Relaxed structures: MgMo on amorphous ZrO2

The learned potential PET-MAD made the oxide and the electrode by melting and quenching. DFT then relaxed the atoms toward forces of 0.1 eV/Å.

A periodic stack of oxide and electrode (Mg31Mo31O84Zr42), relaxed in r2SCAN:
188
Lattice="10.5 0 0 0 10.5 0 0 0 25.76" pbc="T T T"
Zr 3.515 2.652 0.071
O 6.567 6.468 0.147
Zr 3.47 9.425 0.07
Zr 10.087 9.41 0.145
Zr 1.042 6.011 0.274
O 8.2 8.513 0.302
Zr 10.167 2.466 0.886
O 5.445 2.758 0.945
Zr 6.848 1.137 0.964
O 3.353 0.763 1.083
O 0.221 7.741 1.188
O 0.27 0.481 1.279
O 8.196 2.928 1.29
O 0.455 4.361 1.347
Zr 6.902 4.617 1.332
O 4.705 7.923 1.422
O 4.92 5.256 1.699
Zr 6.778 8.018 1.757
O 2.34 9.145 1.814
O 2.973 3.254 1.95
O 2.341 6.247 2.083
O 7.961 6.331 2.259
O 7.228 9.907 2.308
Zr 1.935 0.563 2.561
O 6.253 1.56 2.964
O 0.577 2.394 2.975
Zr 4.8 3.082 3.008
Zr 1.227 7.879 3.116
Zr 1.631 4.274 3.169
Zr 4.178 6.549 3.152
O 6.492 4.299 3.383
O 3.382 1.377 3.767
O 5.945 7.511 3.761
O 0.543 5.929 3.934
O 9.812 8.111 3.929
O 9.353 0.631 4.01
O 3.571 4.706 4.038
Zr 8.99 6.202 3.973
O 1.295 9.775 4.034
Zr 7.365 0.428 4.238
O 2.941 7.569 4.43
O 9.02 4.237 4.528
Zr 9.965 2.4 4.889
O 5.152 2.714 5.115
O 5.713 10.027 5.141
O 1.34 3.646 5.154
Zr 6.86 3.995 5.378
Zr 10.214 9.664 5.426
Zr 4.156 0.82 5.479
O 7.786 2.078 5.495
O 8.129 9.334 5.544
O 7.695 6.343 5.573
Zr 6.503 8.12 5.685
O 0.431 1.013 6.076
Zr 3.496 3.994 6.16
O 5.3 5.003 6.243
Mg 0.615 5.137 6.276
Zr 2.788 7.907 6.537
O 0.781 8.256 6.498
O 2.515 5.787 6.625
O 3.193 9.918 6.566
O 3.334 2.089 6.807
O 4.961 7.771 6.976
Mg 8.282 5.838 7.496
Mo 8.253 2.576 7.717
Mo 10.436 1.81 7.904
Mg 5.198 5.92 7.959
Mg 2.935 0.706 8.123
Mg 0.11 7.668 8.366
Mg 8.503 10.023 8.603
Mg 5.413 8.891 8.746
Mo 2.135 5.351 8.81
Mo 10.172 4.569 9.028
Mg 4.346 3.275 9.609
Mo 7.224 3.951 9.581
Mo 0.695 0.097 9.744
Mo 6.229 0.935 9.791
Mo 1.509 2.991 9.896
Mo 8.262 6.862 10.173
Mg 2.642 8.023 10.213
Mo 9.043 2.197 10.344
Mo 3.704 0.418 10.677
Mg 5.372 6.064 10.768
Mo 0.139 6.27 10.93
Mo 10.386 8.779 11.1
Mo 2.591 5.123 11.381
Mo 8.29 10.405 11.408
Mo 6.394 2.406 11.611
Mo 8.122 4.833 11.655
Mg 5.724 8.961 11.71
Mo 0.574 1.151 11.878
Mo 0.142 3.962 12.007
Mo 2.927 2.37 12.095
Mo 4.542 4.167 12.698
Mg 8.376 7.867 12.881
Mo 8.946 2.257 12.995
Mo 3.628 6.938 12.964
Mg 2.363 9.621 13.038
Mg 4.79 0.724 13.377
Mg 6.404 6.022 13.466
Mg 0.672 7.339 13.626
Mo 7.536 0.231 13.717
Mo 10.038 10.078 13.706
Mg 1.93 4.675 14.218
Mg 6.691 3.203 14.391
Mg 1.338 1.651 14.53
Mg 9.345 4.755 14.554
Mg 5.556 8.39 14.805
Mg 3.894 2.586 15.348
Mo 4.434 5.367 15.284
Mo 2.827 7.365 15.4
Mo 0.993 9.632 15.819
Mo 3.415 9.945 15.814
Mg 9.24 1.475 15.878
Mg 8.585 9.106 16.035
Mg 6.12 0.713 16.233
Mg 7.308 6.336 16.418
Mg 0.249 7.114 16.931
Mg 5.974 3.871 17.201
Mo 4.636 6.473 17.455
Mg 2.701 4.345 17.749
Mo 3.018 8.452 17.721
Mg 2.255 0.987 17.896
Mg 5.871 8.874 17.915
O 6.273 3.142 18.938
O 10.398 7.239 18.947
O 2.868 2.636 18.993
O 4.398 5.102 19.11
O 1.559 4.909 19.528
O 8.123 5.277 19.456
Zr 0.248 9.195 19.466
O 1.414 0.459 19.721
Zr 6.262 6.359 19.708
O 2.281 8.417 19.761
O 6.49 8.536 19.811
O 4.765 0.726 19.925
O 7.865 1.37 19.906
Zr 10.079 5.538 19.92
Zr 3.033 6.38 20.032
Zr 4.713 2.903 20.124
O 10.044 3.374 20.114
Zr 7.899 3.272 20.311
O 8.902 9.495 20.408
Zr 6.712 10.439 20.548
Zr 1.497 2.818 20.579
Zr 3.188 10.093 20.743
O 4.742 6.927 21.043
O 6.233 4.543 21.131
O 3.282 3.876 21.315
O 0.48 8.72 21.675
O 2.475 1.22 21.837
O 9.819 5.911 21.82
O 5.747 2.199 21.852
O 2.332 6.325 22.021
O 5.197 9.946 22.084
O 8.412 3.19 22.348
Zr 9.093 9.231 22.355
O 3.079 8.799 22.456
O 7.576 0.202 22.572
O 1.071 3.365 22.628
Zr 5.18 7.96 22.706
O 7.336 7.981 22.9
O 10.154 0.439 23.15
Zr 6.11 4.045 23.108
Zr 2.733 4.644 23.168
Zr 1.484 7.796 23.201
Zr 9.739 4.652 23.428
Zr 5.303 0.992 23.541
O 4.753 5.715 23.524
Zr 1.571 1.045 23.681
Zr 8.553 1.643 23.724
O 7.655 5.196 23.732
O 4.248 3.031 23.857
O 1.037 5.694 23.956
O 9.884 8.214 24.065
O 3.486 0.573 24.324
O 6.725 2.292 24.366
Zr 8.077 7.039 24.624
O 4.821 8.215 24.622
O 9.69 3.033 24.692
O 1.421 9.708 24.771
O 2.522 7.396 25.196
O 1.52 2.226 25.307
O 9.533 5.785 25.257
O 2.929 4.747 25.367
O 5.688 0.092 25.495
O 8.69 0.684 25.622
Zr 4.437 6.281 25.602

A periodic stack of oxide and electrode (Mg31Mo31O84Zr42), relaxed in r2SCAN:
188
Lattice="10.5 0 0 0 10.5 0 0 0 26.1598" pbc="T T T"
Zr 7.118 1.238 0.125
O 5.776 10.056 0.066
Zr 2.2 3.507 0.215
Zr 7.123 5.768 0.196
O 3.044 1.566 0.48
Zr 9.451 3.462 0.741
O 0.653 4.809 0.942
Zr 9.342 9.027 1.014
O 3.214 6.786 1.181
O 0.349 7.382 1.331
O 0.455 2.304 1.411
Zr 2.169 8.614 1.616
O 8.723 5.317 1.735
O 7.837 2.906 1.814
O 0.588 9.886 1.826
O 5.823 1.512 1.86
O 8.689 0.393 1.992
O 3.463 3.678 1.984
O 6.024 5.227 1.983
O 3.587 10.074 2.227
Zr 3.896 1.688 2.416
O 8.337 8.142 2.482
Zr 4.036 5.577 2.608
Zr 0.108 5.897 2.772
Zr 0.177 1.018 2.95
Zr 7.353 1.127 3.325
Zr 7.496 4.564 3.261
O 6.177 9.855 3.347
O 2.073 1.623 3.489
O 1.93 5.335 3.563
O 4.936 7.241 3.618
O 2.465 8.173 3.559
O 9.221 2.053 3.938
Zr 4.332 9.214 4.01
O 9.448 4.771 4.166
Zr 7.385 8.443 4.187
O 6.766 2.955 4.309
O 10.418 7.28 4.281
O 4.38 1.201 4.506
O 4.37 4.653 4.518
O 7.274 6.208 4.631
O 8.207 10.283 4.774
O 0.565 0.164 4.992
Zr 2.411 1.17 5.437
Zr 1.637 7.741 5.405
O 0.98 3.008 5.548
Zr 2.332 4.618 5.461
Zr 5.299 6.388 5.634
Zr 9.54 2.889 5.73
O 5.657 8.543 5.653
O 3.07 9.583 5.686
Zr 5.291 2.978 5.816
Zr 9.264 6.2 5.864
O 3.218 6.551 5.929
O 8.435 8.12 6.024
O 0.792 5.79 6.184
O 3.294 2.884 6.272
Zr 9.576 9.93 6.306
O 8.642 4.411 6.662
O 0.464 8.495 6.826
O 5.531 4.752 6.897
O 9.479 1.371 7.008
O 6.536 2.268 7.105
Mg 4.364 9.141 7.227
Mg 7.188 8.18 7.619
Mg 7.171 4.064 7.99
Mg 6.544 1.182 8.717
Mg 5.019 6.198 8.653
Mg 0.143 7.938 8.732
Mg 9.678 1.331 9.001
Mg 2.997 0.652 9.419
Mg 10.326 4.633 9.695
Mg 7.737 6.278 10.035
Mo 8.622 9.229 10.024
Mg 5.709 9.265 9.987
Mg 2.801 7.916 10.09
Mo 7.999 3.31 10.789
Mo 5.618 4.233 10.824
Mo 0.583 9.943 10.864
Mo 7.839 0.666 11.245
Mo 5.278 1.711 11.361
Mo 0.271 2.121 11.505
Mo 5.075 6.789 11.57
Mo 2.89 2.462 11.674
Mg 1.956 5.284 11.669
Mo 9.949 7.095 11.657
Mo 7.323 8.306 12.188
Mg 3.854 9.681 12.165
Mo 9.455 4.504 12.41
Mo 1.401 8.199 12.59
Mo 7.092 5.534 12.752
Mo 9.485 9.677 12.862
Mo 4.324 4.216 12.972
Mo 6.789 2.946 13.295
Mo 6.285 0.204 13.542
Mg 1.411 0.475 13.498
Mo 9.211 1.71 13.474
Mo 3.639 6.837 13.582
Mo 3.958 1.647 13.911
Mg 1.224 3.134 14.076
Mo 5.777 7.927 14.273
Mg 0.955 5.996 14.43
Mg 8.659 6.939 14.594
Mo 8.013 9.612 14.896
Mo 3.478 9.624 14.951
Mg 8.786 4.068 15.182
Mo 5.802 5.451 15.212
Mo 3.494 4.315 15.331
Mg 0.442 8.959 15.282
Mo 5.575 2.852 15.657
Mo 7.719 1.482 15.869
Mo 5.596 0.001 15.961
Mo 2.853 1.38 16.041
Mo 10.151 1.374 16.03
Mg 3.178 7.058 16.324
Mg 6.366 7.676 17.01
Mg 1.126 3.831 17.188
Mg 10.457 6.757 17.442
Mg 8.6 9.8 17.475
Mg 7.469 3.738 17.823
Mg 1.264 10.148 17.763
Mg 4.559 4.875 17.909
Mg 3.923 9.409 17.851
Mg 5.082 1.631 18.295
O 0.503 5.205 18.619
Mg 9.596 1.788 18.875
O 8.128 9.188 19.27
O 4.549 0.005 19.398
O 5.636 3.126 19.598
O 8.565 3.55 19.628
O 3.472 5.026 19.586
Zr 2.346 6.816 19.698
Zr 10.051 8.982 19.984
Zr 6.272 9.483 20.021
O 9.409 6.857 20.314
Zr 10.133 4.931 20.409
O 9.757 0.57 20.473
O 3.853 7.802 20.576
Zr 3.989 3.557 20.825
Zr 2.92 9.942 20.786
O 1.351 8.432 20.877
O 2.878 1.72 20.996
O 6.928 0.631 21.072
O 1.378 5.786 21.149
O 6.64 7.792 21.109
Zr 7.066 3.585 21.167
O 5.583 4.915 21.7
O 4.778 9.693 21.802
O 0.407 3.628 22.036
O 8.51 4.991 21.992
Zr 8.793 0.535 22.228
Zr 8.414 7.064 22.157
O 9.427 8.977 22.156
O 5.425 2.613 22.259
Zr 4.984 7.542 22.385
O 1.666 10.356 22.431
O 8.038 2.483 22.584
O 3.084 3.773 22.701
Zr 1.801 1.892 22.818
Zr 5.613 0.715 22.871
Zr 1.559 5.204 23.148
Zr 0.893 8.592 23.227
O 10.295 1.408 23.292
O 10.296 6.731 23.287
O 2.648 7.655 23.258
O 6.966 7.27 23.522
O 7.227 10.19 23.491
Zr 9.558 3.413 23.718
O 4.482 6.029 23.718
O 3.546 1.016 23.755
Zr 5.014 4.023 23.895
O 4.867 8.769 24.161
O 1.165 3.247 24.57
O 5.734 1.704 24.849
O 6.574 4.495 24.991
Zr 6.826 8.687 25.032
O 1.881 6.006 25.063
O 0.201 8.568 25.134
Zr 3.679 7.157 25.233
O 9.115 4.851 25.316
O 8.688 2.294 25.439
O 3.79 4.113 25.445
Zr 4.005 0.186 25.525
Zr 10.426 6.455 25.49
O 8.229 10.03 25.834
O 2.887 9.014 25.891
O 5.683 7.118 26.038
O 8.371 7.405 25.957

A periodic stack of oxide and electrode (Mg31Mo31O84Zr42), relaxed in r2SCAN:
188
Lattice="10.5 0 0 0 10.5 0 0 0 25.8309" pbc="T T T"
Zr 3.593 3.789 0.074
Zr 7.185 9.17 0.079
Zr 7.143 1.82 0.306
O 5.416 4.932 0.302
O 1.329 7.817 0.328
O 8.899 3.187 0.45
O 0.446 0.726 0.812
O 2.391 5.252 0.812
O 8.312 0.294 0.938
O 9.216 8.491 0.912
O 5.717 0.079 1.195
O 2.898 10.113 1.213
O 7.73 5.497 1.637
Zr 5.663 6.504 1.557
O 0.794 3.114 1.723
O 4.264 7.933 1.726
O 6.856 8.195 2.038
Zr 2.125 1.452 2.081
O 6.888 2.759 2.097
O 10.268 5.545 2.074
Zr 1.969 8.494 2.148
O 3.601 3.14 2.178
Zr 8.92 7.098 2.375
Zr 9.749 10.266 2.385
Zr 9.02 3.687 2.588
Zr 1.649 4.726 2.806
Zr 5.118 9.411 2.967
O 2.149 6.674 3.118
O 1.298 10.337 3.124
Zr 5.314 2.194 3.192
O 0.013 8.271 3.176
O 3.859 0.695 3.286
O 9.52 1.809 3.361
O 5.48 5.871 3.409
O 6.285 0.517 3.901
O 3.344 8.773 4.028
O 1.92 2.107 4.22
O 0.026 4.141 4.178
O 8.767 9.763 4.18
O 7.934 4.154 4.271
O 8.373 6.908 4.415
O 2.64 4.809 4.686
O 6.011 8.567 4.702
Zr 2.447 10.489 4.939
O 5.263 3.103 4.958
Zr 6.218 6.578 5.058
Zr 2.596 6.943 5.077
Zr 0.04 2.218 5.214
Zr 10.204 8.7 5.326
Zr 9.362 5.356 5.477
O 0.434 6.69 5.491
Zr 7.269 10.031 5.46
O 0.425 0.237 5.581
Zr 3.204 3.178 5.786
Zr 7.105 3.21 6.011
O 4.378 6.607 6.016
O 1.841 8.716 6.063
O 3.549 1.08 6.198
O 9.185 3.352 6.438
O 7.299 5.434 6.399
O 7.396 1.275 6.453
O 1.365 2.952 6.629
O 8.7 8.908 6.611
O 3.722 4.073 7.499
Mg 4.137 0.532 8.018
Mg 4.024 6.082 7.96
Mg 1.91 8.751 8.129
Mg 1.875 3.671 8.396
Mg 7.599 5.778 8.351
Mg 7.303 1.01 8.454
Mg 9.43 3.161 8.537
Mg 8.994 8.929 8.627
Mg 5.325 3.53 8.821
Mg 0.384 6.205 9.112
Mg 5.816 8.723 9.326
Mo 0.633 0.615 9.41
Mg 3.246 2.24 10.438
Mo 3.119 7.506 10.421
Mo 3.216 9.912 10.527
Mg 5.704 6.073 10.638
Mo 9.023 0.931 10.715
Mo 0.433 8.969 10.673
Mo 2.991 4.99 10.83
Mg 5.858 0.847 10.929
Mo 0.536 3.501 10.929
Mo 8.678 6.816 10.914
Mg 7.612 3.624 11.127
Mo 7.969 9.146 11.457
Mo 1.174 1.017 11.716
Mo 1.151 6.272 11.78
Mo 5.176 8.703 12.275
Mo 4.813 3.786 12.527
Mo 3.686 0.929 12.769
Mo 1.987 3.581 12.933
Mg 9.525 4.828 12.888
Mo 2.125 8.781 12.948
Mo 3.918 6.33 12.963
Mo 7.15 6.495 12.958
Mo 9.842 7.606 13.087
Mo 9.882 10.188 13.141
Mg 7.163 1.515 13.378
Mo 10.043 2.2 13.44
Mo 1.274 6.123 14.35
Mo 4.78 9.965 14.383
Mo 1.697 0.602 14.461
Mg 7.653 9.019 14.465
Mo 4.003 2.653 14.604
Mo 5.453 7.202 14.648
Mg 6.365 4.435 15.023
Mo 8.758 6.215 15.147
Mo 3.13 8.151 15.21
Mo 3.289 5.058 15.264
Mo 9.272 3.706 15.379
Mg 0.27 8.66 15.527
Mo 1.306 2.822 15.688
Mg 9.344 0.819 15.885
Mg 6.377 1.649 16.146
Mg 3.528 0.425 16.615
Mg 0.585 5.304 16.946
Mg 6.011 9.232 16.92
Mg 3.56 3.294 17.425
Mg 4.749 6.651 17.372
Mg 8.569 7.86 17.536
Mg 1.974 7.934 17.865
Mg 1 0.92 17.962
Mg 8.091 3.873 18.059
O 1.137 6.23 18.651
O 3.642 7.258 19.095
O 1.775 9.542 19.141
O 3.967 3.699 19.319
O 4.448 0.805 19.415
O 9.278 7.933 19.482
Zr 2.896 5.419 19.567
Zr 3.996 9.386 19.59
O 6.891 3.38 19.652
O 0.028 1.08 19.755
O 9.284 4.405 19.842
Zr 10.309 6.218 20.195
Zr 5.184 2.445 20.324
Zr 0.049 9.546 20.311
Zr 10.439 2.82 20.714
Zr 7.395 8.017 20.654
O 6.385 6.15 20.834
O 5.632 9.043 20.78
O 1.216 4.623 20.873
O 1.013 7.629 21.081
Zr 7.663 4.441 21.296
O 8.579 9.703 21.415
O 3.641 5.36 21.479
O 8.876 6.442 21.713
O 3.292 9.651 21.657
O 3.672 2.385 21.942
O 8.8 2.607 21.877
O 6.338 1.17 21.988
O 5.845 3.797 21.964
O 0.771 10.036 22.077
O 1.143 2.413 22.299
Zr 2.336 0.754 22.645
Zr 5.286 5.959 22.552
Zr 2.398 4.129 22.678
O 6.769 7.979 22.727
Zr 1.946 8.117 22.82
Zr 5.152 9.33 22.799
Zr 8.317 0.65 22.892
O 4.066 7.602 22.96
O 7.187 5.446 23.381
Zr 5.438 2.358 23.452
O 1.981 6.099 23.488
O 4.233 0.595 23.603
Zr 8.55 7.212 23.689
O 4.144 4.192 23.904
O 0.154 7.753 23.888
O 9.856 1.136 24.213
O 2.082 9.793 24.247
O 8.637 9.23 24.32
O 6.898 0.545 24.407
O 7.099 3.113 24.479
O 1.375 3.93 24.611
O 9.443 5.641 24.873
O 5.27 9.082 24.921
Zr 0.934 6.038 25.208
Zr 7.564 4.895 25.416
O 7.188 7.106 25.395
Zr 0.122 9.468 25.356
Zr 0.269 2.423 25.527
Zr 4.139 0.149 25.624
O 5.038 2.12 25.612
O 2.528 1.938 25.792

A periodic stack of oxide and electrode (Mg31Mo31O84Zr42), relaxed in r2SCAN:
188
Lattice="10.5 0 0 0 10.5 0 0 0 25.7853" pbc="T T T"
O 6.223 3.753 0.042
Zr 3.749 9.414 0.022
O 8.76 2.987 0.146
Zr 7.883 5.132 0.074
Zr 7.439 8.611 0.099
O 8.264 10.479 0.117
Zr 6.899 1.665 0.292
Zr 4.428 5.822 0.319
O 2.422 6.009 0.541
O 0.118 1.296 0.967
O 0.697 3.792 1.135
O 8.504 7.168 1.203
O 4.182 7.781 1.151
O 10.464 9.189 1.477
O 2.811 10.295 1.526
O 3.684 4.126 1.613
O 5.406 1.401 1.805
O 0.487 6.568 1.909
O 5.756 6.002 2.032
O 6.471 9.056 1.959
O 8.219 4.5 2.076
O 7.867 1.583 2.194
Zr 9.511 2.833 2.154
Zr 1.782 5.013 2.258
Zr 1.097 0.156 2.465
Zr 4.135 2.563 2.854
Zr 9.664 7.803 2.885
Zr 5.075 7.753 2.956
Zr 6.696 0.246 3.249
O 2.381 1.673 3.438
Zr 6.994 5.186 3.49
O 10.292 1.459 3.584
O 0.064 4.071 3.571
O 3.218 7.027 3.747
O 5.47 3.812 3.912
O 8.353 9.359 3.878
O 8.219 6.722 4.023
O 2.724 4.166 4.099
O 0.593 9.374 4.098
O 5.613 9.232 4.338
O 5.151 1.317 4.439
O 0.178 6.796 4.577
Zr 1.078 2.785 4.747
O 5.714 6.535 4.654
O 7.707 1.167 4.96
O 7.875 4.143 5.109
Zr 1.849 7.854 5.116
Zr 9.483 0.159 5.218
Zr 4.052 5.356 5.151
Zr 7.373 8.167 5.545
Zr 6.316 2.714 5.618
Zr 9.473 5.459 5.635
O 2.905 9.411 5.908
Zr 4.731 10.306 6.031
O 0.195 1.512 6.133
O 0.534 4.179 6.208
O 2.734 6.296 6.271
O 4.955 4.114 6.467
O 8.821 9.317 6.539
O 8.234 6.751 6.639
O 5.934 8.82 6.806
O 5.667 1.411 6.992
Mg 1.433 5.529 7.611
Mg 10.492 2.816 7.683
Mg 2.205 9.578 7.826
Mg 9.43 7.694 8.023
Mg 4.326 3.823 8.348
Mg 5.515 8.826 8.722
Mo 4.619 1.001 8.758
Mg 8.153 0.798 9.088
Mo 1.984 1.608 9.43
Mo 9.671 4.941 9.599
Mg 3.838 6.404 9.605
Mg 6.914 6.004 9.777
Mo 1.971 4.173 10.111
Mo 6.755 3.08 10.246
Mg 1.299 7.172 10.328
Mo 10.009 2.709 10.543
Mo 3.133 10 10.463
Mo 5.712 0.317 10.833
Mo 3.871 2.378 10.803
Mg 7.648 8.793 10.816
Mg 0.138 9.795 10.859
Mo 5.067 4.536 11.351
Mo 4.759 8.286 11.415
Mo 9.209 6.575 11.49
Mg 8.309 1.018 12.015
Mo 1.365 1.604 12.035
Mo 8.167 3.991 12.006
Mo 0.61 4.798 12.05
Mo 3.25 6.363 12.618
Mo 2.424 9.076 12.817
Mo 5.84 2.602 12.879
Mg 6.382 6.488 12.893
Mo 2.894 3.481 12.997
Mo 3.75 0.662 13.055
Mo 0.459 7.428 13.1
Mo 5.953 9.866 13.182
Mo 10.041 2.919 13.727
Mg 8.373 8.521 13.724
Mo 8.935 5.51 13.946
Mg 0.206 10.303 14.181
Mo 4.368 8.176 14.408
Mo 1.233 5.015 14.54
Mo 4.136 5.251 14.54
Mg 7.728 1.265 14.671
Mo 6.816 4.086 14.761
Mo 1.674 2.508 15.046
Mo 2.071 7.566 15.186
Mg 4.53 2.388 15.423
Mo 10.197 7.092 15.637
Mg 2.802 10.387 15.618
Mg 6.839 6.835 15.742
Mg 5.749 10.035 16.074
Mg 9.546 4.213 16.387
Mg 10.125 1.396 16.627
Mg 8.48 9.297 16.671
Mg 1.972 5.333 17.186
Mg 7.15 2.17 17.278
Mg 0.771 9.095 17.35
Mg 5.248 4.794 17.433
Mg 3.984 7.715 17.426
Mg 2.34 2.134 17.822
Mg 9.303 6.43 18.33
O 5.314 6.609 18.474
O 7.165 1.887 19.281
O 0.971 2.473 19.316
O 0.853 9.456 19.256
O 3.27 1.002 19.438
O 7.719 5.733 19.382
O 3.375 8.077 19.454
O 5.961 9.399 19.528
O 5.125 4.017 19.617
Zr 7.756 10.465 19.697
Zr 3.8 5.962 19.94
Zr 6.691 7.339 19.89
Zr 7.257 3.813 19.966
O 10.379 6.367 19.959
Zr 0.706 4.426 20.099
Zr 1.035 0.708 20.319
Zr 1.313 7.737 20.325
Zr 4.141 9.787 20.421
O 8.305 8.569 20.469
Zr 3.933 2.616 20.626
O 9.532 0.796 20.729
O 2.712 4.337 20.746
O 9.059 3.86 21.005
O 5.571 6.383 21.304
O 2.302 9.602 21.407
O 4.619 0.963 21.733
O 2.041 1.85 21.72
O 2.837 6.841 21.739
O 7.279 0.117 21.803
O 6.72 3.042 21.814
O 0.682 4.92 22.135
O 4.969 8.85 22.142
O 0.314 8.246 22.209
Zr 8.53 1.764 22.352
O 8.123 6.809 22.507
Zr 8.872 8.772 22.494
O 4.012 3.389 22.556
Zr 9.221 5.116 22.76
Zr 2.568 5.02 22.895
Zr 2.402 8.377 23.143
Zr 5.707 0.028 23.315
Zr 5.76 7.154 23.257
O 9.442 0.114 23.398
O 9.686 3.036 23.412
Zr 2.886 1.716 23.535
Zr 5.799 3.477 23.669
O 6.999 8.809 23.747
O 7.498 4.666 23.828
O 3.449 10.209 23.882
O 7.123 1.642 23.965
O 4.61 5.29 24.041
O 1.642 6.548 23.979
O 2.044 3.562 24.282
O 4.098 7.747 24.382
O 1.152 1.138 24.489
O 4.75 1.858 24.468
O 9.441 8.312 24.773
O 9.779 5.433 24.904
Zr 0.282 2.897 25.102
O 1.547 8.862 25.087
O 6.475 6.706 25.296
Zr 10.262 10.199 25.261
O 5.662 10.095 25.443
Zr 0.542 7.018 25.611

A periodic stack of oxide and electrode (Mg31Mo31O84Zr42), relaxed in r2SCAN:
188
Lattice="10.5 0 0 0 10.5 0 0 0 25.6961" pbc="T T T"
Zr 1.907 8.331 0.128
Zr 9.592 0.522 0.204
Zr 2.048 2.856 0.224
O 0.373 9.532 0.307
Zr 7.483 3.212 0.562
Zr 9.707 5.902 0.62
O 3.278 4.316 0.887
O 5.734 9.981 0.927
O 3.576 6.815 1.036
O 3.341 1.513 1.147
O 0.891 6.854 1.138
O 0.702 4.269 1.218
O 6.182 7.366 1.316
O 0.672 1.659 1.359
O 2.986 9.412 1.399
O 5.948 2.064 1.488
O 8.418 9.668 1.506
O 5.897 4.661 1.576
O 8.547 1.776 1.812
O 8.595 4.533 1.824
O 8.884 7.041 2.072
Zr 2.191 5.542 2.223
Zr 4.476 8.257 2.293
Zr 6.987 0.349 2.369
Zr 2.152 0.621 2.564
Zr 7.119 6.116 2.749
Zr 10.159 3.084 2.815
Zr 5.201 3.31 3.048
Zr 9.356 8.665 3.253
O 0.649 9.667 3.255
O 2.801 7.278 3.449
O 5.732 9.504 3.504
O 3.524 4.64 3.622
O 3.733 1.907 3.702
O 0.486 4.927 3.666
O 5.362 6.936 3.7
O 1.223 2.125 3.884
O 3.083 9.925 3.931
O 6.248 1.597 3.99
O 6.517 4.47 4.11
O 8.214 10.147 4.109
O 7.831 7.391 4.251
O 9.146 2.452 4.546
O 10.46 7.627 4.71
Zr 4.657 0.336 4.8
Zr 1.745 8.634 4.916
Zr 3.946 6.27 5.095
Zr 2.846 3.004 5.341
Zr 6.372 8.261 5.321
Zr 7.736 1.185 5.508
Zr 0.221 5.69 5.603
O 4.266 8.542 5.713
Zr 0.273 1.735 5.873
O 2.066 6.697 5.882
O 0.993 3.82 6.042
O 4.017 4.514 6.139
O 1.123 10.225 6.094
O 6.218 10.274 6.119
O 5.874 6.407 6.202
O 3.992 1.523 6.308
Zr 6.976 4.593 6.277
O 8.881 5.161 6.393
O 6.719 2.608 6.505
O 9.143 0.792 6.909
Mg 4.816 9.539 7.637
Mo 2.305 1.063 7.715
Mg 5.176 2.228 7.841
Mg 10.407 9.849 7.769
Mg 3.803 4.934 8.036
Mo 1.285 3.223 8.168
Mg 6.123 6.769 8.25
Mg 9.02 1.911 8.659
Mg 8.971 5.108 8.689
Mg 8.329 8.351 9.358
Mo 6.246 4.248 9.546
Mg 1.327 5.869 9.543
Mg 2.312 8.756 9.6
Mo 3.643 0.775 9.96
Mo 3.191 3.196 10.046
Mg 6.569 0.742 10.082
Mo 1.054 0.881 10.066
Mg 5.185 8.565 10.318
Mo 0.245 3.231 10.546
Mo 4.264 5.885 10.697
Mo 7.945 3.194 11.094
Mo 6.729 6.14 11.129
Mo 9.206 0.401 11.239
Mo 5.197 2.795 11.563
Mg 10.475 8.163 11.61
Mg 9.432 5.453 11.829
Mo 7.534 9.025 11.957
Mo 1.745 10.233 12.241
Mg 1.792 5.071 12.336
Mo 3.072 7.972 12.348
Mg 4.741 0.001 12.364
Mo 2.423 2.167 12.41
Mo 7.424 1.427 12.816
Mo 10.404 2.325 12.845
Mo 4.56 4.73 12.983
Mo 5.47 7.576 13.014
Mo 7.048 4.714 13.228
Mo 8.288 7.39 13.716
Mo 9.607 9.95 13.676
Mo 6.609 9.831 14.313
Mo 0.775 8.271 14.546
Mg 4.85 1.768 14.559
Mo 3.744 9.133 14.606
Mg 10.242 5.335 14.661
Mg 1.487 0.776 14.781
Mg 2.982 6.389 14.784
Mg 2.265 3.552 14.956
Mg 8.463 2.953 15.076
Mo 5.687 7.368 15.566
Mo 8.592 0.285 15.868
Mg 5.164 4.487 15.882
Mo 8.333 8.371 15.958
Mg 7.817 5.573 16.32
Mo 5.589 9.52 16.539
Mo 0.328 9.639 16.584
Mg 2.812 8.106 17.106
Mg 6.475 1.795 17.234
Mg 10.439 6.959 17.232
Mg 3.045 0.686 17.313
Mg 10.43 1.953 17.462
Mg 5.312 6.805 18.249
Mg 8.583 9.78 18.477
O 3.325 7.384 19.012
O 10.472 6.574 19.134
O 6.542 1.599 19.193
O 3.355 0.809 19.397
O 10.383 2.689 19.465
O 4.893 5.163 19.53
O 8.376 4.254 19.636
O 1.862 4.419 19.556
O 6.743 7.029 19.702
O 5.321 9.708 19.829
Zr 1.973 2.324 19.858
Zr 8.323 2.212 20.037
Zr 3.306 9.253 19.974
Zr 10.303 4.855 20.096
Zr 3.151 5.766 20.335
Zr 6.679 5.109 20.39
O 8.532 9.126 20.417
Zr 10.323 8.068 20.561
O 1.339 9.494 20.646
Zr 5.234 1.238 20.749
O 3.744 2.83 20.801
Zr 6.521 8.556 20.97
O 6.594 3.061 21.165
O 1.457 6.763 21.343
O 9.226 6.395 21.515
O 4.465 7.713 21.458
O 6.771 0.097 21.728
O 9.087 1.53 21.805
O 1.558 1.803 21.886
O 0.341 4.226 21.905
O 3.49 10.09 21.926
O 3.076 4.973 22.222
O 6.477 5.517 22.316
O 10.239 9.03 22.52
Zr 1.421 10.345 22.586
Zr 8.555 10.17 22.7
O 4.993 1.932 22.807
Zr 3.223 2.974 22.806
O 7.389 8.228 22.901
O 8.425 3.952 22.974
Zr 1.361 5.721 23.096
Zr 6.388 3.492 23.228
Zr 10.062 2.818 23.256
Zr 8.232 6.169 23.318
Zr 4.008 8.392 23.316
O 10.438 0.789 23.881
O 1.493 3.673 24.075
O 2.354 9.406 24.102
O 4.57 4.135 24.165
O 2.557 6.956 24.197
O 5.199 9.791 24.218
O 10.148 5.733 24.267
O 3.043 1.666 24.442
O 5.33 7.233 24.508
O 8.082 10.187 24.664
O 6.575 2.081 24.76
O 7.002 4.805 24.931
O 9.251 2.66 25.196
O 8.298 7.154 25.171
Zr 4.868 1.014 25.257
Zr 6.801 8.585 25.283
Zr 4.918 5.528 25.61
